Relaxed structures from a DFT study of the reaction SiH4(g) → SiH3* + H* (dissociative adsorption) at the two atoms of the upper terrace's last dimer (bare Si and bare Si) on clean Si(001)-2×1 with rebonded SB steps

They can include metastable forms and reference structures, such as a clean host or a free molecule. Learned potentials proposed many of the starting structures, and made any amorphous part.

A slab (H68Si205), relaxed in r2SCAN+rVV10 with the first 128 atoms held:
273
Lattice="15.3748 0 0 0 30.7495 0 0 0 25" pbc="T T F"
H 1.922 0.789 6
H 5.766 0.789 6
H 9.609 0.789 6
H 13.453 0.789 6
H 1.922 3.055 6
H 5.766 3.055 6
H 9.609 3.055 6
H 13.453 3.055 6
H 1.922 4.633 6
H 5.766 4.633 6
H 9.609 4.633 6
H 13.453 4.633 6
H 1.922 6.899 6
H 5.766 6.899 6
H 9.609 6.899 6
H 13.453 6.899 6
H 1.922 8.476 6
H 5.766 8.476 6
H 9.609 8.476 6
H 13.453 8.476 6
H 1.922 10.742 6
H 5.766 10.742 6
H 9.609 10.742 6
H 13.453 10.742 6
H 1.922 12.32 6
H 5.766 12.32 6
H 9.609 12.32 6
H 13.453 12.32 6
H 1.922 14.586 6
H 5.766 14.586 6
H 9.609 14.586 6
H 13.453 14.586 6
H 1.922 16.164 6
H 5.766 16.164 6
H 9.609 16.164 6
H 13.453 16.164 6
H 1.922 18.43 6
H 5.766 18.43 6
H 9.609 18.43 6
H 13.453 18.43 6
H 1.922 20.007 6
H 5.766 20.007 6
H 9.609 20.007 6
H 13.453 20.007 6
H 1.922 22.273 6
H 5.766 22.273 6
H 9.609 22.273 6
H 13.453 22.273 6
H 1.922 23.851 6
H 5.766 23.851 6
H 9.609 23.851 6
H 13.453 23.851 6
H 1.922 26.117 6
H 5.766 26.117 6
H 9.609 26.117 6
H 13.453 26.117 6
H 1.922 27.695 6
H 5.766 27.695 6
H 9.609 27.695 6
H 13.453 27.695 6
H 1.922 29.961 6
H 5.766 29.961 6
H 9.609 29.961 6
H 13.453 29.961 6
Si 1.922 1.922 6.968
Si 5.766 1.922 6.968
Si 9.609 1.922 6.968
Si 13.453 1.922 6.968
Si 1.922 5.766 6.968
Si 5.766 5.766 6.968
Si 9.609 5.766 6.968
Si 13.453 5.766 6.968
Si 1.922 9.609 6.968
Si 5.766 9.609 6.968
Si 9.609 9.609 6.968
Si 13.453 9.609 6.968
Si 1.922 13.453 6.968
Si 5.766 13.453 6.968
Si 9.609 13.453 6.968
Si 13.453 13.453 6.968
Si 1.922 17.297 6.968
Si 5.766 17.297 6.968
Si 9.609 17.297 6.968
Si 13.453 17.297 6.968
Si 1.922 21.14 6.968
Si 5.766 21.14 6.968
Si 9.609 21.14 6.968
Si 13.453 21.14 6.968
Si 1.922 24.984 6.968
Si 5.766 24.984 6.968
Si 9.609 24.984 6.968
Si 13.453 24.984 6.968
Si 1.922 28.828 6.968
Si 5.766 28.828 6.968
Si 9.609 28.828 6.968
Si 13.453 28.828 6.968
Si 0 1.922 8.327
Si 3.844 1.922 8.327
Si 7.687 1.922 8.327
Si 11.531 1.922 8.327
Si 0 5.766 8.327
Si 3.844 5.766 8.327
Si 7.687 5.766 8.327
Si 11.531 5.766 8.327
Si 0 9.609 8.327
Si 3.844 9.609 8.327
Si 7.687 9.609 8.327
Si 11.531 9.609 8.327
Si 0 13.453 8.327
Si 3.844 13.453 8.327
Si 7.687 13.453 8.327
Si 11.531 13.453 8.327
Si 0 17.297 8.327
Si 3.844 17.297 8.327
Si 7.687 17.297 8.327
Si 11.531 17.297 8.327
Si 0 21.14 8.327
Si 3.844 21.14 8.327
Si 7.687 21.14 8.327
Si 11.531 21.14 8.327
Si 0 24.984 8.327
Si 3.844 24.984 8.327
Si 7.687 24.984 8.327
Si 11.531 24.984 8.327
Si 0 28.828 8.327
Si 3.844 28.828 8.327
Si 7.687 28.828 8.327
Si 11.531 28.828 8.327
Si 0.002 3.834 9.616
Si 7.687 3.834 9.616
Si 3.844 3.854 9.614
Si 11.532 3.854 9.614
Si 0.012 11.528 9.626
Si 3.887 11.516 9.616
Si 7.695 11.531 9.611
Si 11.584 11.518 9.611
Si 0.013 26.908 9.618
Si 3.891 26.923 9.619
Si 7.699 26.908 9.619
Si 11.577 26.923 9.619
Si 3.853 15.375 9.675
Si 7.653 15.373 9.672
Si 11.54 15.375 9.674
Si 15.34 15.373 9.672
Si 3.873 19.218 9.717
Si 7.654 19.218 9.711
Si 11.559 19.218 9.716
Si 15.342 19.218 9.71
Si 3.852 23.06 9.674
Si 7.652 23.063 9.673
Si 11.539 23.061 9.674
Si 15.341 23.063 9.671
Si 3.84 7.71 9.784
Si 7.685 7.704 9.795
Si 11.527 7.709 9.784
Si 15.371 7.706 9.799
Si 3.84 30.736 9.792
Si 7.685 30.724 9.782
Si 11.528 30.736 9.791
Si 15.373 30.724 9.782
Si 1.924 3.845 10.94
Si 5.764 3.845 10.939
Si 9.61 3.844 10.937
Si 13.453 3.842 10.938
Si 1.956 11.489 10.894
Si 9.646 11.484 10.857
Si 1.954 26.946 10.887
Si 9.641 26.948 10.887
Si 5.795 11.561 10.96
Si 13.486 11.56 10.98
Si 1.906 15.353 10.964
Si 9.593 15.353 10.963
Si 1.915 19.217 11.011
Si 9.602 19.215 11.012
Si 1.906 23.08 10.965
Si 9.593 23.08 10.965
Si 5.803 26.869 10.973
Si 13.49 26.868 10.97
Si 5.749 15.404 11.081
Si 13.435 15.403 11.08
Si 5.747 23.026 11.082
Si 13.435 23.027 11.078
Si 1.924 7.74 11.233
Si 9.609 7.739 11.228
Si 5.758 7.754 11.23
Si 13.441 7.755 11.234
Si 5.767 19.216 11.187
Si 13.454 19.215 11.184
Si 1.911 30.701 11.227
Si 5.767 30.686 11.225
Si 9.599 30.7 11.225
Si 13.456 30.685 11.224
Si 1.926 13.386 12.211
Si 9.613 13.371 12.186
Si 1.925 25.05 12.203
Si 9.614 25.051 12.203
Si 1.899 17.264 12.311
Si 9.587 17.262 12.316
Si 1.9 21.169 12.314
Si 9.588 21.168 12.313
Si 5.738 13.439 12.354
Si 13.415 13.445 12.362
Si 5.733 24.986 12.359
Si 13.42 24.985 12.356
Si 1.815 2.01 12.455
Si 5.864 2.001 12.451
Si 9.502 2.007 12.452
Si 13.555 1.999 12.451
Si 2.03 5.679 12.458
Si 5.657 5.687 12.457
Si 9.715 5.678 12.456
Si 13.345 5.685 12.454
Si 5.647 9.826 12.541
Si 9.708 9.817 12.496
Si 1.998 28.645 12.538
Si 9.687 28.646 12.54
Si 2.014 9.794 12.553
Si 13.323 9.81 12.576
Si 13.46 17.249 12.556
Si 5.774 17.251 12.561
Si 5.773 21.18 12.562
Si 13.461 21.18 12.555
Si 5.662 28.628 12.556
Si 13.348 28.627 12.553
Si 3.842 2.901 13.195
Si 11.53 2.895 13.191
Si 7.684 4.78 13.181
Si 15.372 4.786 13.186
Si 7.681 27.733 13.348
Si 15.367 27.734 13.35
Si 7.692 10.677 13.403
Si 15.364 10.69 13.352
Si 3.808 12.918 13.619
Si 11.479 12.915 13.612
Si 0.031 13.148 13.573
Si 7.735 13.175 13.568
Si 0.035 25.279 13.57
Si 7.725 25.278 13.571
Si 3.799 25.505 13.615
Si 11.489 25.506 13.614
Si 0.103 17.093 13.833
Si 3.74 17.119 13.796
Si 7.791 17.095 13.841
Si 11.43 17.113 13.798
Si 0.102 21.334 13.834
Si 3.74 21.309 13.802
Si 7.794 21.332 13.838
Si 11.432 21.309 13.796
Si 7.682 2.552 13.895
Si 15.37 2.558 13.898
Si 3.845 5.132 13.91
Si 11.533 5.126 13.902
Si 3.824 10.431 14.021
Si 11.468 10.426 14.025
Si 3.812 27.996 13.985
Si 11.501 27.998 13.989
Si 2.876 14.932 14.4
Si 10.548 14.931 14.404
Si 2.869 23.491 14.405
Si 10.565 23.492 14.405
Si 2.9 19.213 14.541
Si 10.602 19.212 14.541
H 8.242 7.796 14.79
Si 0.678 19.213 14.803
Si 8.38 19.214 14.803
Si 0.652 15.013 15.021
Si 8.332 15.02 15.044
Si 0.647 23.415 15.02
Si 8.342 23.414 15.02
H 7.806 10.171 15.152
Si 7.721 8.753 15.789
H 6.29 8.547 16.085
H 8.565 8.841 16.998

A slab (H68Si205), relaxed in r2SCAN+rVV10 with the first 128 atoms held:
273
Lattice="15.3748 0 0 0 30.7495 0 0 0 25" pbc="T T F"
H 1.922 0.789 6
H 5.766 0.789 6
H 9.609 0.789 6
H 13.453 0.789 6
H 1.922 3.055 6
H 5.766 3.055 6
H 9.609 3.055 6
H 13.453 3.055 6
H 1.922 4.633 6
H 5.766 4.633 6
H 9.609 4.633 6
H 13.453 4.633 6
H 1.922 6.899 6
H 5.766 6.899 6
H 9.609 6.899 6
H 13.453 6.899 6
H 1.922 8.476 6
H 5.766 8.476 6
H 9.609 8.476 6
H 13.453 8.476 6
H 1.922 10.742 6
H 5.766 10.742 6
H 9.609 10.742 6
H 13.453 10.742 6
H 1.922 12.32 6
H 5.766 12.32 6
H 9.609 12.32 6
H 13.453 12.32 6
H 1.922 14.586 6
H 5.766 14.586 6
H 9.609 14.586 6
H 13.453 14.586 6
H 1.922 16.164 6
H 5.766 16.164 6
H 9.609 16.164 6
H 13.453 16.164 6
H 1.922 18.43 6
H 5.766 18.43 6
H 9.609 18.43 6
H 13.453 18.43 6
H 1.922 20.007 6
H 5.766 20.007 6
H 9.609 20.007 6
H 13.453 20.007 6
H 1.922 22.273 6
H 5.766 22.273 6
H 9.609 22.273 6
H 13.453 22.273 6
H 1.922 23.851 6
H 5.766 23.851 6
H 9.609 23.851 6
H 13.453 23.851 6
H 1.922 26.117 6
H 5.766 26.117 6
H 9.609 26.117 6
H 13.453 26.117 6
H 1.922 27.695 6
H 5.766 27.695 6
H 9.609 27.695 6
H 13.453 27.695 6
H 1.922 29.961 6
H 5.766 29.961 6
H 9.609 29.961 6
H 13.453 29.961 6
Si 1.922 1.922 6.968
Si 5.766 1.922 6.968
Si 9.609 1.922 6.968
Si 13.453 1.922 6.968
Si 1.922 5.766 6.968
Si 5.766 5.766 6.968
Si 9.609 5.766 6.968
Si 13.453 5.766 6.968
Si 1.922 9.609 6.968
Si 5.766 9.609 6.968
Si 9.609 9.609 6.968
Si 13.453 9.609 6.968
Si 1.922 13.453 6.968
Si 5.766 13.453 6.968
Si 9.609 13.453 6.968
Si 13.453 13.453 6.968
Si 1.922 17.297 6.968
Si 5.766 17.297 6.968
Si 9.609 17.297 6.968
Si 13.453 17.297 6.968
Si 1.922 21.14 6.968
Si 5.766 21.14 6.968
Si 9.609 21.14 6.968
Si 13.453 21.14 6.968
Si 1.922 24.984 6.968
Si 5.766 24.984 6.968
Si 9.609 24.984 6.968
Si 13.453 24.984 6.968
Si 1.922 28.828 6.968
Si 5.766 28.828 6.968
Si 9.609 28.828 6.968
Si 13.453 28.828 6.968
Si 0 1.922 8.327
Si 3.844 1.922 8.327
Si 7.687 1.922 8.327
Si 11.531 1.922 8.327
Si 0 5.766 8.327
Si 3.844 5.766 8.327
Si 7.687 5.766 8.327
Si 11.531 5.766 8.327
Si 0 9.609 8.327
Si 3.844 9.609 8.327
Si 7.687 9.609 8.327
Si 11.531 9.609 8.327
Si 0 13.453 8.327
Si 3.844 13.453 8.327
Si 7.687 13.453 8.327
Si 11.531 13.453 8.327
Si 0 17.297 8.327
Si 3.844 17.297 8.327
Si 7.687 17.297 8.327
Si 11.531 17.297 8.327
Si 0 21.14 8.327
Si 3.844 21.14 8.327
Si 7.687 21.14 8.327
Si 11.531 21.14 8.327
Si 0 24.984 8.327
Si 3.844 24.984 8.327
Si 7.687 24.984 8.327
Si 11.531 24.984 8.327
Si 0 28.828 8.327
Si 3.844 28.828 8.327
Si 7.687 28.828 8.327
Si 11.531 28.828 8.327
Si -0.001 3.834 9.617
Si 7.687 3.834 9.617
Si 3.843 3.854 9.615
Si 11.53 3.854 9.614
Si 0.012 11.529 9.626
Si 3.885 11.517 9.614
Si 7.696 11.531 9.611
Si 11.583 11.517 9.612
Si 0.011 26.907 9.618
Si 3.889 26.923 9.618
Si 7.699 26.907 9.617
Si 11.577 26.922 9.618
Si 3.854 15.374 9.675
Si 7.653 15.372 9.671
Si 11.541 15.375 9.674
Si 15.34 15.373 9.673
Si 3.873 19.218 9.716
Si 7.655 19.218 9.71
Si 11.56 19.218 9.717
Si 15.342 19.218 9.711
Si 3.852 23.06 9.673
Si 7.654 23.063 9.671
Si 11.54 23.06 9.674
Si 15.34 23.062 9.673
Si 3.839 7.71 9.782
Si 7.685 7.704 9.793
Si 11.529 7.709 9.781
Si 15.371 7.707 9.799
Si 3.84 30.737 9.794
Si 7.685 30.724 9.784
Si 11.527 30.737 9.794
Si 15.372 30.724 9.784
Si 1.922 3.846 10.94
Si 5.764 3.846 10.94
Si 9.61 3.845 10.939
Si 13.451 3.845 10.94
Si 1.957 11.487 10.895
Si 9.646 11.482 10.86
Si 1.953 26.945 10.886
Si 9.641 26.944 10.885
Si 5.793 11.563 10.953
Si 13.486 11.562 10.979
Si 9.593 15.349 10.964
Si 1.906 15.352 10.964
Si 1.916 19.216 11.011
Si 9.602 19.212 11.012
Si 1.906 23.078 10.965
Si 9.594 23.077 10.965
Si 5.802 26.865 10.969
Si 13.489 26.864 10.97
Si 5.75 15.4 11.08
Si 13.435 15.404 11.082
Si 5.748 23.025 11.078
Si 13.435 23.024 11.082
Si 1.924 7.742 11.232
Si 9.611 7.74 11.223
Si 5.757 7.757 11.225
Si 13.441 7.757 11.232
Si 5.768 19.213 11.184
Si 13.454 19.215 11.187
Si 1.911 30.702 11.23
Si 5.768 30.686 11.228
Si 9.598 30.7 11.23
Si 13.454 30.686 11.228
Si 1.928 13.385 12.211
Si 9.614 13.368 12.188
Si 1.927 25.049 12.203
Si 9.612 25.048 12.202
Si 1.901 17.263 12.312
Si 9.585 17.259 12.315
Si 1.902 21.168 12.314
Si 9.587 21.166 12.313
Si 5.739 13.435 12.354
Si 13.415 13.445 12.363
Si 5.733 24.984 12.356
Si 13.42 24.982 12.36
Si 1.815 2.011 12.458
Si 5.864 2.004 12.456
Si 9.503 2.011 12.458
Si 13.552 2.003 12.456
Si 2.029 5.683 12.456
Si 5.654 5.693 12.453
Si 9.718 5.684 12.453
Si 13.341 5.69 12.454
Si 5.648 9.829 12.53
Si 9.713 9.812 12.498
Si 1.999 28.643 12.539
Si 9.686 28.641 12.538
Si 2.019 9.794 12.556
Si 13.326 9.812 12.574
Si 5.776 17.247 12.556
Si 13.459 17.25 12.562
Si 5.775 21.178 12.554
Si 13.46 21.178 12.562
Si 5.659 28.623 12.552
Si 13.347 28.622 12.552
Si 3.841 2.906 13.195
Si 11.529 2.905 13.195
Si 7.684 4.798 13.179
Si 15.37 4.797 13.186
Si 7.679 27.729 13.347
Si 15.368 27.731 13.348
Si 7.691 10.662 13.403
Si 15.367 10.69 13.352
Si 3.809 12.914 13.619
Si 11.481 12.911 13.614
Si 0.032 13.148 13.572
Si 7.735 13.164 13.57
Si 0.038 25.276 13.571
Si 7.723 25.275 13.57
Si 3.802 25.504 13.613
Si 11.485 25.499 13.615
Si 0.106 17.095 13.837
Si 3.745 17.113 13.793
Si 7.789 17.092 13.84
Si 11.426 17.111 13.801
Si 0.107 21.33 13.838
Si 3.747 21.308 13.796
Si 7.79 21.332 13.834
Si 11.426 21.305 13.802
Si 7.682 2.574 13.892
Si 15.369 2.57 13.895
Si 3.843 5.137 13.907
Si 11.529 5.136 13.908
Si 3.833 10.425 14.023
Si 11.473 10.423 14.028
Si 3.813 27.995 13.988
Si 11.499 27.991 13.985
Si 2.879 14.929 14.4
Si 10.549 14.927 14.406
Si 2.88 23.489 14.406
Si 10.549 23.487 14.403
Si 2.922 19.21 14.542
Si 10.582 19.208 14.537
Si 0.7 19.212 14.801
Si 8.36 19.213 14.811
Si 0.655 15.012 15.02
Si 8.332 15.015 15.04
Si 0.657 23.412 15.018
Si 8.328 23.412 15.027
H 8.916 7.94 15.138
H 7.771 10.092 15.15
H 6.469 8.061 15.363
Si 7.77 8.652 15.739
H 7.912 8.85 17.197

A slab (H68Si205), relaxed in r2SCAN+rVV10 with the first 128 atoms held:
273
Lattice="15.3748 0 0 0 30.7495 0 0 0 25" pbc="T T F"
H 1.922 0.789 6
H 5.766 0.789 6
H 9.609 0.789 6
H 13.453 0.789 6
H 1.922 3.055 6
H 5.766 3.055 6
H 9.609 3.055 6
H 13.453 3.055 6
H 1.922 4.633 6
H 5.766 4.633 6
H 9.609 4.633 6
H 13.453 4.633 6
H 1.922 6.899 6
H 5.766 6.899 6
H 9.609 6.899 6
H 13.453 6.899 6
H 1.922 8.476 6
H 5.766 8.476 6
H 9.609 8.476 6
H 13.453 8.476 6
H 1.922 10.742 6
H 5.766 10.742 6
H 9.609 10.742 6
H 13.453 10.742 6
H 1.922 12.32 6
H 5.766 12.32 6
H 9.609 12.32 6
H 13.453 12.32 6
H 1.922 14.586 6
H 5.766 14.586 6
H 9.609 14.586 6
H 13.453 14.586 6
H 1.922 16.164 6
H 5.766 16.164 6
H 9.609 16.164 6
H 13.453 16.164 6
H 1.922 18.43 6
H 5.766 18.43 6
H 9.609 18.43 6
H 13.453 18.43 6
H 1.922 20.007 6
H 5.766 20.007 6
H 9.609 20.007 6
H 13.453 20.007 6
H 1.922 22.273 6
H 5.766 22.273 6
H 9.609 22.273 6
H 13.453 22.273 6
H 1.922 23.851 6
H 5.766 23.851 6
H 9.609 23.851 6
H 13.453 23.851 6
H 1.922 26.117 6
H 5.766 26.117 6
H 9.609 26.117 6
H 13.453 26.117 6
H 1.922 27.695 6
H 5.766 27.695 6
H 9.609 27.695 6
H 13.453 27.695 6
H 1.922 29.961 6
H 5.766 29.961 6
H 9.609 29.961 6
H 13.453 29.961 6
Si 1.922 1.922 6.968
Si 5.766 1.922 6.968
Si 9.609 1.922 6.968
Si 13.453 1.922 6.968
Si 1.922 5.766 6.968
Si 5.766 5.766 6.968
Si 9.609 5.766 6.968
Si 13.453 5.766 6.968
Si 1.922 9.609 6.968
Si 5.766 9.609 6.968
Si 9.609 9.609 6.968
Si 13.453 9.609 6.968
Si 1.922 13.453 6.968
Si 5.766 13.453 6.968
Si 9.609 13.453 6.968
Si 13.453 13.453 6.968
Si 1.922 17.297 6.968
Si 5.766 17.297 6.968
Si 9.609 17.297 6.968
Si 13.453 17.297 6.968
Si 1.922 21.14 6.968
Si 5.766 21.14 6.968
Si 9.609 21.14 6.968
Si 13.453 21.14 6.968
Si 1.922 24.984 6.968
Si 5.766 24.984 6.968
Si 9.609 24.984 6.968
Si 13.453 24.984 6.968
Si 1.922 28.828 6.968
Si 5.766 28.828 6.968
Si 9.609 28.828 6.968
Si 13.453 28.828 6.968
Si 0 1.922 8.327
Si 3.844 1.922 8.327
Si 7.687 1.922 8.327
Si 11.531 1.922 8.327
Si 0 5.766 8.327
Si 3.844 5.766 8.327
Si 7.687 5.766 8.327
Si 11.531 5.766 8.327
Si 0 9.609 8.327
Si 3.844 9.609 8.327
Si 7.687 9.609 8.327
Si 11.531 9.609 8.327
Si 0 13.453 8.327
Si 3.844 13.453 8.327
Si 7.687 13.453 8.327
Si 11.531 13.453 8.327
Si 0 17.297 8.327
Si 3.844 17.297 8.327
Si 7.687 17.297 8.327
Si 11.531 17.297 8.327
Si 0 21.14 8.327
Si 3.844 21.14 8.327
Si 7.687 21.14 8.327
Si 11.531 21.14 8.327
Si 0 24.984 8.327
Si 3.844 24.984 8.327
Si 7.687 24.984 8.327
Si 11.531 24.984 8.327
Si 0 28.828 8.327
Si 3.844 28.828 8.327
Si 7.687 28.828 8.327
Si 11.531 28.828 8.327
Si -0.001 3.834 9.616
Si 7.686 3.834 9.616
Si 3.842 3.854 9.615
Si 11.529 3.854 9.614
Si 0.013 11.529 9.618
Si 3.891 11.514 9.617
Si 7.701 11.53 9.619
Si 11.579 11.514 9.618
Si 0.012 26.908 9.617
Si 3.89 26.923 9.618
Si 7.699 26.907 9.618
Si 11.577 26.923 9.619
Si 3.852 15.376 9.674
Si 7.652 15.374 9.671
Si 11.54 15.376 9.674
Si 15.339 15.374 9.671
Si 3.873 19.218 9.716
Si 7.654 19.219 9.71
Si 11.561 19.218 9.716
Si 15.342 19.219 9.71
Si 3.852 23.06 9.674
Si 7.653 23.063 9.672
Si 11.54 23.06 9.674
Si 15.34 23.063 9.672
Si 3.84 7.709 9.781
Si 7.685 7.704 9.795
Si 11.527 7.709 9.781
Si 15.372 7.704 9.795
Si 3.84 30.736 9.793
Si 7.685 30.724 9.783
Si 11.527 30.736 9.793
Si 15.372 30.724 9.783
Si 1.921 3.844 10.939
Si 5.763 3.844 10.938
Si 9.608 3.844 10.938
Si 13.45 3.844 10.938
Si 1.955 11.49 10.884
Si 9.644 11.493 10.887
Si 1.954 26.945 10.885
Si 9.641 26.945 10.887
Si 5.803 11.57 10.97
Si 13.491 11.57 10.972
Si 1.904 15.357 10.962
Si 9.593 15.357 10.962
Si 1.915 19.219 11.01
Si 9.602 19.219 11.01
Si 1.906 23.079 10.965
Si 9.594 23.08 10.965
Si 5.802 26.866 10.971
Si 13.49 26.868 10.97
Si 5.748 15.411 11.079
Si 13.435 15.41 11.08
Si 5.748 23.027 11.08
Si 13.435 23.027 11.079
Si 1.923 7.735 11.228
Si 9.61 7.735 11.228
Si 13.444 7.75 11.226
Si 5.756 7.75 11.227
Si 5.767 19.218 11.185
Si 13.455 19.217 11.185
Si 1.91 30.702 11.228
Si 5.767 30.687 11.226
Si 9.598 30.702 11.228
Si 13.455 30.687 11.226
Si 1.926 13.386 12.198
Si 9.613 13.389 12.205
Si 1.924 25.05 12.203
Si 9.614 25.05 12.204
Si 1.896 17.267 12.309
Si 9.584 17.266 12.309
Si 1.901 21.169 12.315
Si 9.588 21.17 12.315
Si 5.735 13.453 12.356
Si 13.423 13.452 12.359
Si 5.733 24.985 12.359
Si 13.42 24.985 12.357
Si 1.813 2.01 12.456
Si 5.864 2.003 12.453
Si 9.501 2.01 12.456
Si 13.551 2.003 12.453
Si 2.028 5.678 12.457
Si 5.655 5.686 12.455
Si 9.715 5.678 12.457
Si 13.342 5.686 12.454
Si 2.006 9.793 12.536
Si 9.692 9.793 12.537
Si 1.997 28.644 12.536
Si 9.686 28.644 12.538
Si 5.656 9.811 12.552
Si 13.344 9.81 12.553
Si 5.775 17.255 12.559
Si 13.463 17.254 12.56
Si 5.774 21.182 12.559
Si 13.461 21.181 12.558
Si 5.662 28.626 12.552
Si 13.348 28.627 12.553
Si 3.84 2.902 13.192
Si 11.528 2.903 13.192
Si 7.683 4.792 13.188
Si 15.371 4.792 13.188
Si 7.681 10.7 13.343
Si 15.37 10.701 13.341
Si 7.681 27.733 13.348
Si 15.367 27.733 13.348
Si 3.801 12.937 13.609
Si 11.491 12.934 13.616
Si 0.041 13.159 13.57
Si 7.724 13.159 13.571
Si 0.035 25.277 13.571
Si 7.724 25.278 13.572
Si 3.799 25.503 13.614
Si 11.489 25.506 13.614
Si 0.107 17.095 13.839
Si 3.739 17.125 13.788
Si 7.793 17.1 13.836
Si 11.427 17.123 13.791
Si 0.104 21.335 13.836
Si 3.743 21.311 13.8
Si 7.792 21.332 13.838
Si 11.431 21.313 13.799
Si 7.681 2.563 13.895
Si 15.368 2.564 13.894
Si 3.843 5.131 13.905
Si 11.53 5.132 13.906
Si 3.813 10.448 13.986
Si 11.5 10.445 13.986
Si 3.812 27.993 13.979
Si 11.5 27.997 13.986
Si 2.874 14.945 14.405
Si 10.556 14.943 14.402
Si 2.867 23.491 14.406
Si 10.565 23.493 14.407
Si 2.912 19.216 14.547
Si 10.59 19.217 14.537
Si 0.691 19.216 14.8
Si 8.37 19.215 14.814
Si 0.652 15.016 15.035
Si 8.334 15.021 15.031
Si 0.645 23.415 15.025
Si 8.341 23.414 15.02
H 5.128 15.031 16.421
H 5.837 17.344 16.369
Si 5.299 16.263 17.235
H 3.973 16.68 17.754
H 6.233 15.999 18.352
